Relaxed structures from a DFT study of Ni on Si's site in Si (Fd-3m)

They can include metastable forms and reference structures, such as a clean host or a free molecule. Learned potentials proposed many of the starting structures, and made any amorphous part.

A periodic cell (NiSi255, charge +1, net moment 1 μB), relaxed in HSE06:
256
Lattice="-10.8781 10.8781 10.8781 10.8781 -10.8781 10.8781 10.8781 10.8781 -10.8781" pbc="T T T"
Si 9.524 9.521 -9.52
Si 10.879 8.158 -8.16
Si 8.164 10.878 -8.158
Si 9.518 6.801 -6.796
Si 6.804 9.523 -6.796
Si 6.805 14.943 -6.796
Si 10.875 5.439 -5.438
Si 8.161 8.162 -5.436
Si 13.597 8.156 -5.437
Si 5.45 10.878 -5.427
Si 5.449 16.293 -5.429
Si 4.083 4.09 -4.084
Si 14.959 4.078 -4.079
Si 6.801 6.805 -4.077
Si 12.237 6.798 -4.075
Si 4.082 9.523 -4.073
Si 9.525 9.519 -4.073
Si 6.817 12.236 -4.06
Si 4.081 14.943 -4.073
Si 8.156 5.438 -2.722
Si 13.591 5.434 -2.717
Si 5.442 8.162 -2.716
Si 10.879 8.158 -2.712
Si 2.719 10.878 -2.714
Si 8.186 10.876 -2.692
Si 5.445 13.59 -2.71
Si 2.725 16.312 -2.721
Si 6.795 4.077 -1.365
Si 12.235 4.065 -1.366
Si 17.679 4.073 -1.362
Si 4.081 6.8 -1.36
Si 9.519 6.795 -1.359
Si 14.961 6.789 -1.355
Si 1.358 9.521 -1.354
Si 6.805 9.519 -1.353
Si 4.08 12.235 -1.354
Si 0.004 0.001 -0.003
Si 2.719 2.722 -0.002
Si 8.149 2.712 -0.006
Si 13.596 2.71 -0.004
Si 5.439 5.439 -0.002
Si 10.867 5.415 -0.01
Si 16.314 5.427 0.002
Si 13.576 8.137 0.01
Si 2.718 8.158 0.001
Si 8.165 8.158 0.002
Si -0.004 10.879 0.005
Si 5.442 10.877 0.005
Si 2.72 13.598 0.001
Si 2.719 19.034 -0.002
Si 9.512 -1.356 1.357
Si 14.963 -1.355 1.354
Si 1.361 1.362 1.358
Si 6.792 1.357 1.358
Si 12.232 1.355 1.354
Si 17.682 1.355 1.357
Si 4.079 4.081 1.359
Si 9.511 4.065 1.357
Si 14.958 4.063 1.359
Si 1.358 6.797 1.36
Si 6.802 6.798 1.36
Si 12.23 6.76 1.353
Si -1.364 9.518 1.363
Si 4.08 9.517 1.362
Si 9.529 9.518 1.367
Si 1.358 12.24 1.362
Si 6.802 12.238 1.363
Si 4.079 14.959 1.36
Si 1.359 17.676 1.359
Si 5.438 -2.72 2.721
Si 10.873 -2.71 2.72
Si 16.321 -2.71 2.719
Si 2.719 0 2.72
Si 8.152 0 2.72
Si 13.597 0 2.72
Si 0 2.72 2.721
Si 5.437 2.72 2.718
Si 10.873 2.71 2.719
Si 16.321 2.71 2.72
Si -2.723 5.434 2.725
Si 2.719 5.439 2.72
Si 8.16 5.433 2.714
Si 13.597 5.417 2.72
Si 10.886 8.135 2.699
Si -0.003 8.156 2.72
Si 5.44 8.156 2.72
Si 2.719 10.878 2.72
Si 8.164 10.878 2.72
Si -0.002 13.6 2.72
Si 5.44 13.6 2.72
Si 2.719 16.317 2.72
Si 4.079 -4.081 4.08
Si 9.511 -4.065 4.082
Si 14.958 -4.063 4.08
Si 1.361 -1.361 4.081
Si 6.792 -1.357 4.081
Si 12.232 -1.355 4.085
Si -1.354 1.357 4.081
Si 4.077 1.361 4.081
Si 9.512 1.355 4.082
Si 14.963 1.355 4.085
Si 1.359 4.081 4.08
Si 6.798 4.077 4.082
Si 12.237 4.063 4.08
Si -1.364 6.798 4.08
Si 4.079 6.797 4.08
Si 9.522 6.788 4.084
Si 14.964 6.761 4.087
Si 1.358 9.517 4.078
Si 6.802 9.518 4.076
Si -1.364 12.238 4.076
Si 4.08 12.24 4.078
Si -4.084 14.968 4.084
Si 1.359 14.959 4.08
Si 5.439 -5.439 5.442
Si 10.867 -5.415 5.449
Si 16.315 -5.427 5.437
Si 8.149 -2.712 5.446
Si 13.596 -2.71 5.444
Si 0.004 -0.001 5.442
Si 5.434 0.001 5.442
Si -2.711 2.712 5.446
Si 2.719 2.722 5.441
Si 8.155 2.716 5.442
Si 13.598 2.71 5.444
Si -0.001 5.439 5.442
Si 5.441 5.439 5.44
Si 10.88 5.426 5.437
Si 13.618 8.136 5.431
Si -2.727 8.158 5.438
Si 2.72 8.158 5.438
Si 8.167 8.159 5.43
Si -0.004 10.877 5.434
Si 5.442 10.879 5.434
Si -2.729 13.597 5.43
Si 2.718 13.598 5.438
Si 10.866 0 5.451
Si 9.519 -6.795 6.798
Si 6.795 -4.078 6.805
Si 12.235 -4.065 6.806
Si 4.075 -1.36 6.802
Si 9.499 -1.358 6.818
Si 1.362 1.36 6.802
Si 6.791 1.359 6.806
Si 12.234 1.355 6.805
Si -1.357 4.077 6.805
Si 4.079 4.08 6.803
Si 9.515 4.073 6.801
Si -4.081 6.795 6.798
Si 1.357 6.8 6.799
Si 6.804 6.801 6.796
Si 12.233 6.788 6.795
Si -1.367 9.519 6.792
Si 4.08 9.521 6.793
Si 9.557 9.515 6.76
Si -4.119 12.241 6.76
Si 1.358 12.235 6.793
Si 6.805 12.237 6.792
Si -1.366 14.956 6.796
Si 5.445 8.166 8.149
Si 10.887 8.159 8.15
Si -2.748 10.876 8.131
Si 8.185 10.88 8.131
Si -5.449 13.597 8.15
Si -0.007 13.59 8.149
Si 8.156 -5.438 8.161
Si 13.591 -5.434 8.157
Si 5.429 -2.719 8.168
Si 10.871 -2.712 8.168
Si 2.719 0 8.164
Si 8.131 0.002 8.186
Si 0.009 2.719 8.168
Si 5.437 2.72 8.166
Si 10.874 2.716 8.162
Si -2.718 5.438 8.161
Si 2.725 5.444 8.161
Si 8.161 5.44 8.156
Si -5.441 8.158 8.151
Si -0.004 8.162 8.155
Si 2.719 10.878 8.153
Si 5.442 13.594 8.155
Si 12.237 -6.799 9.515
Si 9.512 -4.077 9.522
Si 1.366 -1.36 9.529
Si 4.072 1.36 9.529
Si 9.511 1.359 9.525
Si -4.074 4.077 9.522
Si 1.355 4.09 9.523
Si 6.797 4.083 9.52
Si 12.235 4.078 9.518
Si -6.799 6.798 9.515
Si -1.363 6.805 9.516
Si 4.081 6.813 9.512
Si 9.521 6.801 9.513
Si -9.516 9.518 9.515
Si -4.087 9.519 9.512
Si 1.356 9.523 9.513
Si 6.817 9.521 9.5
Si -6.803 12.238 9.515
Si -1.379 12.236 9.5
Si 4.082 12.234 9.513
Si 6.759 -1.363 9.558
Si -1.321 1.363 9.558
Si 8.161 -8.162 10.875
Si 10.875 -5.439 10.878
Si 8.149 -2.719 10.887
Si 0.065 -0.004 10.943
Si 5.373 0.004 10.943
Si -2.711 2.719 10.887
Si 2.74 2.742 10.887
Si 8.151 2.72 10.88
Si -5.437 5.439 10.878
Si 10.877 5.439 10.876
Si 0.002 5.451 10.88
Si 5.449 5.463 10.868
Si -2.723 8.162 10.875
Si 2.72 8.168 10.874
Si 8.167 8.166 10.872
Si -5.445 10.877 10.875
Si -0.012 10.878 10.866
Si 5.45 10.878 10.866
Si 9.517 -6.8 12.236
Si 6.793 -4.089 12.234
Si 6.787 1.36 12.245
Si -1.355 4.089 12.234
Si 4.086 4.118 12.231
Si 9.514 4.08 12.238
Si -4.079 6.8 12.236
Si 1.358 6.815 12.237
Si 6.805 6.813 12.236
Si -6.801 9.517 12.236
Si 3.994 -1.394 12.322
Si 1.444 1.394 12.321
Si 5.429 -2.741 13.619
Ni 2.718 0 13.601
Si 8.152 0 13.598
Si 0.009 2.741 13.619
Si 5.43 2.743 13.577
Si -2.718 5.444 13.603
Si 8.156 5.445 13.592
Si 2.719 5.461 13.598
Si 1.442 -1.397 14.874
Si 3.996 1.396 14.874
Si 6.787 -1.36 14.95
Si -1.349 1.36 14.95
Si -4.076 4.08 14.958
Si 1.352 4.117 14.965
Si 0.064 0.003 16.252
Si 5.374 -0.004 16.252
Si -2.713 2.72 16.316
Si 2.698 2.742 16.308
Si 4.071 -1.36 17.666
Si 1.367 1.36 17.666
Si 2.719 0 19.031
Si 0.001 2.72 19.029
Si -1.353 1.359 20.39

A periodic cell (NiSi255, net moment 2 μB), relaxed in r2SCAN:
256
Lattice="-10.8885 10.8885 10.8885 10.8885 -10.8885 10.8885 10.8885 10.8885 -10.8885" pbc="T T T"
Si 10.883 10.888 -10.884
Si 12.245 9.527 -6.806
Si 9.521 12.253 -6.807
Si 8.16 8.161 -5.448
Si 10.883 10.89 -5.448
Si 9.528 4.083 -4.082
Si 14.97 4.094 -4.074
Si 6.801 6.797 -4.087
Si 12.248 6.807 -4.086
Si 9.521 9.526 -4.089
Si 6.797 12.253 -4.091
Si 5.446 2.718 -2.719
Si 10.891 2.728 -2.716
Si 16.329 2.728 -2.716
Si 8.166 5.444 -2.722
Si 13.609 5.462 -2.71
Si 5.44 8.161 -2.727
Si 10.885 8.166 -2.729
Si 8.155 10.886 -2.733
Si 5.441 13.616 -2.727
Si 4.084 1.359 -1.356
Si 9.535 1.364 -1.353
Si 14.969 1.365 -1.356
Si 20.41 1.364 -1.355
Si 1.359 4.082 -1.358
Si 6.806 4.084 -1.359
Si 12.25 4.096 -1.354
Si 4.082 6.796 -1.369
Si 9.526 6.809 -1.361
Si 6.799 9.526 -1.366
Si 12.243 9.529 -1.37
Si 4.081 12.252 -1.366
Si 9.512 12.25 -1.375
Si 5.448 0.001 0.004
Si 10.893 0 0.006
Si 16.327 0.001 0.006
Si 2.721 2.721 0.003
Si 8.171 2.728 0.004
Si 13.61 2.731 0.004
Si -0.001 5.447 0.002
Si 5.443 5.443 0
Si 10.895 5.465 0.008
Si 2.721 8.162 -0.006
Si 8.159 8.166 -0.002
Si 0.003 10.888 -0.004
Si 5.44 10.89 -0.004
Si 10.868 10.881 -0.02
Si 2.722 13.615 -0.005
Si 8.164 13.606 -0.001
Si 0.001 16.335 0
Si 4.087 -1.362 1.363
Si 9.532 -1.364 1.364
Si 14.968 -1.365 1.364
Si 20.41 -1.363 1.363
Si 1.356 1.363 1.363
Si 6.811 1.364 1.363
Si 12.252 1.366 1.364
Si 17.689 1.365 1.364
Si 4.083 4.083 1.362
Si 9.533 4.096 1.362
Si 14.968 4.097 1.364
Si 1.362 6.806 1.361
Si 6.802 6.807 1.361
Si 12.255 6.84 1.368
Si -1.357 9.53 1.36
Si 4.082 9.527 1.358
Si 9.519 9.529 1.357
Si 6.801 12.248 1.361
Si 1.362 12.251 1.358
Si -1.358 14.971 1.361
Si 4.082 14.971 1.362
Si 1.361 17.695 1.363
Si 2.722 0 2.722
Si 8.171 0 2.722
Si 13.61 0 2.723
Si 19.049 0.001 2.723
Si -0.007 2.728 2.723
Si 5.449 2.727 2.722
Si 10.892 2.731 2.723
Si 16.329 2.731 2.722
Si 2.722 5.445 2.722
Si 8.176 5.46 2.722
Si 13.61 5.465 2.723
Si 0.002 8.168 2.723
Si 5.441 8.168 2.722
Si 10.912 8.219 2.73
Si -2.718 10.889 2.722
Si 2.722 10.889 2.723
Si 8.161 10.889 2.723
Si 0.002 13.61 2.722
Si 5.442 13.61 2.723
Si 2.722 16.333 2.723
Si -0.006 19.051 2.722
Si 4.083 -4.082 4.083
Si 6.811 -1.363 4.082
Si 12.251 -1.365 4.081
Si 17.688 -1.364 4.081
Si 4.086 1.363 4.082
Si 9.532 1.365 4.081
Si 14.969 1.366 4.081
Si 1.36 4.083 4.082
Si 6.812 4.092 4.082
Si 12.252 4.097 4.081
Si -1.359 6.807 4.085
Si 4.082 6.807 4.083
Si 9.54 6.832 4.083
Si -4.075 9.53 4.089
Si 1.362 9.527 4.087
Si 6.801 9.53 4.085
Si -1.357 12.248 4.085
Si 9.52 12.247 4.089
Si 4.082 12.251 4.088
Si 1.362 14.971 4.084
Si 6.802 14.97 4.085
Si -1.369 17.685 4.083
Si 5.443 -5.442 5.445
Si 2.721 -2.721 5.442
Si 8.171 -2.727 5.442
Si 13.61 -2.73 5.441
Si 5.449 0 5.441
Si 10.893 0.001 5.439
Si 16.327 0 5.439
Si -2.728 2.728 5.442
Si 2.722 2.721 5.442
Si 8.171 2.728 5.441
Si 13.61 2.731 5.441
Si 0.001 5.443 5.445
Si 5.444 5.447 5.443
Si 10.892 5.46 5.441
Si -2.716 8.167 5.448
Si 8.163 8.171 5.447
Si 0.003 10.889 5.449
Si 5.44 10.888 5.449
Si -2.72 13.607 5.447
Si 8.16 13.611 5.447
Si -0.001 16.331 5.443
Si 2.722 8.162 5.45
Si -5.425 10.882 5.465
Si 10.867 10.894 5.467
Si 2.721 13.616 5.451
Si 6.806 -4.083 6.805
Si 12.25 -4.095 6.8
Si 4.084 -1.359 6.801
Si 9.535 -1.364 6.798
Si 14.969 -1.364 6.801
Si 1.359 1.36 6.801
Si 6.81 1.363 6.799
Si 12.252 1.365 6.801
Si -1.362 4.084 6.804
Si 4.084 4.083 6.802
Si 9.531 4.092 6.802
Si 14.97 4.096 6.8
Si -4.083 6.81 6.806
Si 1.362 6.797 6.813
Si 6.803 6.806 6.807
Si 12.25 6.832 6.793
Si -6.801 9.529 6.814
Si -1.356 9.526 6.811
Si 4.081 9.525 6.811
Si 9.511 9.527 6.822
Si -4.069 12.251 6.821
Si 1.362 12.253 6.811
Si 6.799 12.252 6.811
Si 10.885 -8.166 8.173
Si 13.61 -5.461 8.156
Si 8.166 -5.443 8.167
Si 5.445 -2.717 8.165
Si 10.891 -2.727 8.161
Si 2.722 0.001 8.161
Si 8.177 0.004 8.156
Si 13.61 0 8.162
Si -0.002 2.718 8.164
Si 5.447 2.724 8.159
Si 10.892 2.728 8.161
Si -2.722 5.444 8.167
Si 2.722 5.429 8.177
Si 8.166 5.446 8.167
Si 13.61 5.46 8.157
Si -5.442 8.166 8.173
Si 0.003 8.161 8.172
Si 5.441 8.161 8.172
Si 10.886 8.171 8.17
Si -8.167 10.889 8.172
Si -2.711 10.886 8.178
Si 2.722 10.889 8.172
Si 8.154 10.892 8.179
Si 6.801 -6.796 9.532
Si 4.081 -4.053 9.544
Si 9.528 -4.082 9.527
Si 6.819 -1.361 9.513
Si 12.251 -1.363 9.522
Si 4.089 1.361 9.517
Si 9.533 1.363 9.522
Si -4.085 4.083 9.527
Si 1.362 4.057 9.542
Si 6.806 4.08 9.527
Si 12.25 4.092 9.521
Si -6.805 6.807 9.531
Si -1.358 6.797 9.532
Si 4.082 6.794 9.534
Si 9.526 6.806 9.53
Si -9.529 9.53 9.533
Si -4.078 9.526 9.534
Si 1.363 9.525 9.532
Si 6.796 9.525 9.536
Si 8.16 -8.16 10.893
Si 5.439 -5.427 10.893
Si 2.727 -2.665 10.916
Si 8.168 -2.717 10.887
Si 5.464 0.009 10.868
Si 2.716 2.669 10.912
Si 8.173 2.723 10.885
Si -5.444 5.443 10.89
Si 0.004 5.428 10.893
Si 5.437 5.425 10.896
Si -8.166 8.168 10.891
Si -2.717 8.161 10.892
Si 2.721 8.159 10.892
Si 8.16 8.161 10.892
Si 6.814 1.361 12.244
Si 9.518 -6.794 12.251
Si 6.787 -4.052 12.252
Si 4.054 -1.229 12.275
Si 1.391 1.235 12.27
Si 4.077 4.05 12.256
Si -1.344 4.054 12.252
Si -4.075 6.795 12.251
Si 1.363 6.793 12.253
Si 6.799 6.794 12.251
Si 8.154 -5.425 13.612
Si 5.414 -2.663 13.606
Ni 2.717 0 13.617
Si 0.029 2.664 13.605
Si 5.42 2.67 13.617
Si -2.711 5.426 13.611
Si 2.722 5.424 13.611
Si 8.156 5.429 13.611
Si -5.438 8.162 13.611
Si 0.003 8.159 13.611
Si 5.44 8.159 13.611
Si 4.062 1.238 14.944
Si 6.798 -6.793 14.971
Si 4.075 -4.048 14.966
Si 1.382 -1.242 14.95
Si 1.368 4.049 14.965
Si 6.791 4.057 14.97
Si -1.355 6.793 14.971
Si 4.08 6.793 14.969
Si 5.436 -5.424 16.326
Si 2.714 -2.669 16.31
Si 2.729 2.666 16.306
Si 0.007 5.424 16.326
Si 5.44 5.428 16.329
Si 1.355 1.359 17.702
Si -1.362 4.08 17.695
Si 4.081 4.055 17.678

A periodic cell (NiSi255, net moment 2 μB), relaxed in HSE06:
256
Lattice="-10.8781 10.8781 10.8781 10.8781 -10.8781 10.8781 10.8781 10.8781 -10.8781" pbc="T T T"
Si 10.872 10.878 -10.874
Si 12.233 9.517 -6.8
Si 9.512 12.241 -6.801
Si 8.152 8.152 -5.443
Si 10.872 10.879 -5.443
Si 9.519 4.079 -4.078
Si 14.956 4.09 -4.07
Si 6.794 6.789 -4.083
Si 12.236 6.799 -4.083
Si 9.512 9.516 -4.086
Si 6.79 12.241 -4.087
Si 5.44 2.715 -2.716
Si 10.881 2.725 -2.713
Si 16.313 2.726 -2.713
Si 8.158 5.438 -2.719
Si 13.597 5.458 -2.707
Si 5.435 8.152 -2.725
Si 10.874 8.157 -2.728
Si 8.146 10.875 -2.731
Si 5.435 13.603 -2.725
Si 4.08 1.358 -1.354
Si 9.526 1.363 -1.351
Si 14.954 1.363 -1.355
Si 20.39 1.362 -1.353
Si 1.358 4.078 -1.356
Si 6.799 4.079 -1.358
Si 12.238 4.092 -1.353
Si 4.077 6.788 -1.369
Si 9.516 6.802 -1.361
Si 6.792 9.516 -1.365
Si 12.231 9.519 -1.372
Si 4.077 12.241 -1.366
Si 9.501 12.239 -1.376
Si 5.444 0 0.004
Si 10.883 -0.001 0.006
Si 16.311 0.001 0.006
Si 2.718 2.718 0.003
Si 8.164 2.725 0.003
Si 13.597 2.728 0.004
Si -0.001 5.441 0.002
Si 5.437 5.437 0
Si 10.885 5.46 0.007
Si 2.719 8.153 -0.007
Si 8.15 8.157 -0.003
Si 0.003 10.877 -0.005
Si 5.435 10.878 -0.005
Si 10.851 10.865 -0.027
Si 2.719 13.602 -0.006
Si 8.155 13.593 -0.002
Si 0.001 16.319 0
Si 5.439 16.315 0.002
Si 4.083 -1.361 1.362
Si 9.523 -1.364 1.363
Si 14.954 -1.364 1.363
Si 20.39 -1.363 1.362
Si 1.355 1.361 1.362
Si 6.804 1.362 1.362
Si 12.24 1.364 1.363
Si 17.671 1.363 1.362
Si 4.079 4.078 1.361
Si 9.524 4.092 1.361
Si 14.954 4.093 1.363
Si 1.36 6.799 1.36
Si 6.794 6.799 1.359
Si 12.243 6.834 1.368
Si -1.355 9.52 1.359
Si 4.077 9.517 1.356
Si 9.506 9.518 1.354
Si 1.361 12.239 1.356
Si 6.793 12.236 1.359
Si -1.356 14.957 1.359
Si 4.078 14.956 1.36
Si 1.359 17.678 1.361
Si 2.719 0 2.72
Si 8.164 0 2.72
Si 13.597 0 2.72
Si 19.031 0 2.72
Si -0.008 2.725 2.72
Si 5.445 2.724 2.72
Si 10.881 2.728 2.72
Si 16.313 2.728 2.72
Si 2.719 5.439 2.72
Si 8.168 5.456 2.72
Si 13.597 5.46 2.72
Si 0.002 8.16 2.72
Si 5.436 8.16 2.719
Si 10.9 8.212 2.726
Si -2.714 10.878 2.72
Si 2.719 10.878 2.72
Si 8.152 10.878 2.72
Si 0.002 13.596 2.719
Si 5.436 13.596 2.72
Si 2.719 16.317 2.72
Si -0.007 19.032 2.72
Si 4.079 -4.079 4.079
Si 6.804 -1.363 4.078
Si 12.24 -1.365 4.077
Si 17.671 -1.363 4.077
Si 4.083 1.361 4.078
Si 9.523 1.363 4.077
Si 14.954 1.364 4.077
Si 1.359 4.078 4.078
Si 6.806 4.089 4.078
Si 12.24 4.093 4.077
Si -1.357 6.8 4.081
Si 4.078 6.8 4.079
Si 9.532 6.826 4.078
Si -4.068 9.52 4.086
Si 1.361 9.517 4.084
Si 6.793 9.52 4.081
Si -1.355 12.236 4.081
Si 4.077 12.239 4.084
Si 9.507 12.236 4.085
Si 1.36 14.957 4.08
Si 6.795 14.956 4.081
Si -1.368 17.667 4.078
Si 5.437 -5.437 5.44
Si 2.718 -2.718 5.436
Si 8.164 -2.726 5.436
Si 13.597 -2.728 5.436
Si 5.444 -0.001 5.435
Si 10.883 0.001 5.434
Si 16.311 -0.001 5.434
Si -2.726 2.725 5.436
Si 2.719 2.718 5.436
Si 8.164 2.725 5.435
Si 13.597 2.728 5.436
Si 0.001 5.437 5.44
Si 5.439 5.441 5.438
Si 10.881 5.455 5.436
Si -2.712 8.157 5.443
Si 2.719 8.154 5.446
Si 8.154 8.163 5.442
Si 0.004 10.878 5.444
Si 5.435 10.878 5.444
Si -2.717 13.593 5.441
Si 2.719 13.603 5.446
Si 8.151 13.599 5.442
Si -0.001 16.315 5.438
Si -5.412 10.866 5.466
Si 10.85 10.889 5.467
Si 6.799 -4.079 6.798
Si 12.238 -4.093 6.793
Si 4.08 -1.358 6.794
Si 9.526 -1.363 6.791
Si 14.954 -1.364 6.794
Si 1.358 1.358 6.794
Si 6.804 1.362 6.792
Si 12.24 1.363 6.794
Si -1.361 4.079 6.798
Si 4.08 4.079 6.795
Si 9.522 4.088 6.795
Si 14.956 4.092 6.793
Si -4.079 6.802 6.8
Si 1.36 6.789 6.808
Si 6.796 6.799 6.8
Si 12.238 6.827 6.785
Si -6.794 9.519 6.81
Si -1.354 9.516 6.805
Si 4.077 9.516 6.805
Si 9.5 9.516 6.817
Si -4.063 12.239 6.816
Si 1.361 12.241 6.805
Si 6.792 12.24 6.805
Si 13.597 -5.458 8.147
Si 8.17 0.003 8.147
Si 5.443 2.722 8.15
Si 13.597 5.456 8.148
Si 10.875 -8.158 8.166
Si 8.158 -5.438 8.159
Si 5.44 -2.714 8.156
Si 10.881 -2.726 8.153
Si 2.719 0 8.153
Si 13.597 0 8.153
Si -0.003 2.715 8.156
Si 10.882 2.725 8.153
Si -2.72 5.438 8.159
Si 2.719 5.421 8.17
Si 8.158 5.44 8.159
Si -5.436 8.157 8.167
Si 0.003 8.152 8.165
Si 5.435 8.153 8.165
Si 10.875 8.163 8.163
Si -8.159 10.878 8.165
Si -2.708 10.875 8.171
Si 2.719 10.878 8.164
Si 8.145 10.881 8.172
Si 6.794 -6.789 9.523
Si 9.519 -4.079 9.518
Si 4.076 -4.048 9.537
Si 6.814 -1.361 9.503
Si 12.239 -1.363 9.512
Si 4.085 1.36 9.506
Si 9.524 1.362 9.513
Si -4.081 4.079 9.518
Si 1.361 4.05 9.534
Si 6.8 4.076 9.517
Si 12.239 4.089 9.51
Si -6.798 6.799 9.522
Si -1.356 6.789 9.523
Si 4.078 6.786 9.525
Si 9.517 6.799 9.52
Si -9.52 9.52 9.524
Si -4.074 9.516 9.525
Si 1.362 9.515 9.524
Si 6.789 9.515 9.527
Si 8.152 -8.152 10.882
Si 5.434 -5.421 10.883
Si 2.722 -2.661 10.906
Si 8.161 -2.714 10.877
Si 5.465 0.015 10.852
Si 2.715 2.665 10.902
Si 8.167 2.722 10.874
Si 0.004 5.422 10.883
Si 5.432 5.418 10.885
Si -8.158 8.16 10.881
Si -2.714 8.152 10.882
Si 2.719 8.15 10.882
Si 8.152 8.153 10.882
Si 9.508 -6.788 12.239
Si 6.78 -4.047 12.241
Si 1.377 1.234 12.247
Si 6.811 1.36 12.232
Si -1.342 4.047 12.24
Si 4.072 4.045 12.245
Si -4.07 6.787 12.24
Si 1.362 6.785 12.241
Si 6.792 6.786 12.239
Si 4.062 -1.229 12.252
Si 8.145 -5.42 13.598
Si 5.409 -2.66 13.595
Ni 2.715 0 13.604
Si 0.028 2.66 13.593
Si 5.416 2.666 13.602
Si -2.707 5.42 13.598
Si 2.719 5.418 13.598
Si 8.148 5.422 13.598
Si 0.003 8.15 13.598
Si -5.433 8.153 13.598
Si 5.435 8.15 13.598
Si 1.368 -1.243 14.947
Si 4.072 1.237 14.941
Si 6.792 -6.786 14.957
Si 4.071 -4.044 14.951
Si 1.367 4.043 14.95
Si 6.784 4.051 14.956
Si -1.354 6.785 14.957
Si 4.076 6.785 14.955
Si 5.431 -5.418 16.31
Si 2.713 -2.665 16.294
Si 2.724 2.661 16.29
Si 0.007 5.417 16.31
Si 5.435 5.422 16.313
Si 1.354 1.358 17.688
Si 4.077 4.048 17.66
Si -1.361 4.076 17.678
